Relaxed surfaces of CsCo4As4 (Cmmm)

Miller indices refer to the conventional cell with roughly a = 5.2 Å, b = 15.7 Å, c = 5.2 Å. A slab's termination, or an adsorbate's site, needn't be the most stable one. Unless it was free, the lattice is the bulk crystal's, which may come from another functional.

A (010) slab (16 As, 16 Co and 4 Cs atoms), relaxed in r2SCAN:
36
Lattice="7.3384 0 0 -0.0007 7.3384 0 0 0 32.376" pbc="T T F"
Cs 0 0 8.55
As 1.86 1.86 10.846
As 5.479 1.86 10.846
As 1.859 5.479 10.846
As 5.478 5.479 10.846
Co 1.838 0 12.174
Co 5.5 0 12.174
Co 0 1.838 12.174
Co 3.669 1.837 12.209
Co 1.837 3.669 12.209
Co 5.501 3.669 12.209
Co 0 5.5 12.174
Co 3.669 5.501 12.209
As 0 0 13.51
As 3.669 0 13.534
As 0 3.669 13.534
As 3.669 3.669 13.557
Cs 1.822 1.822 16.188
Cs 5.516 5.516 16.188
As 3.669 0 18.842
As 0 3.669 18.842
As 3.669 3.669 18.819
As 0 0 18.866
Co 1.838 0 20.202
Co 5.5 0 20.202
Co 0 1.838 20.202
Co 3.669 1.837 20.167
Co 1.837 3.669 20.167
Co 5.501 3.669 20.167
Co 0 5.5 20.202
Co 3.669 5.501 20.167
As 1.86 1.86 21.53
As 5.479 1.86 21.53
As 1.859 5.479 21.53
As 5.478 5.479 21.53
Cs 0 0 23.826

A (010) slab (8 As, 8 Co and 2 Cs atoms), relaxed in r2SCAN with the first 7 atoms held:
18
Lattice="5.1892 0 0 0 5.1888 0 0 0 29.7209" pbc="T T F"
Co 1.297 1.297 12.189
Co 3.892 1.297 12.189
Co 1.297 3.892 12.189
Co 3.892 3.892 12.189
As 0 0 13.533
As 2.595 2.594 13.533
Cs 0 2.594 16.188
Cs 0 0 8.528
As 2.595 0 10.843
As 0 2.594 10.842
As 0 0 18.828
As 2.595 2.594 18.828
Co 1.298 1.296 20.175
Co 3.891 1.296 20.175
Co 1.298 3.892 20.175
Co 3.891 3.892 20.175
As 2.595 0 21.52
As 0 2.594 21.516
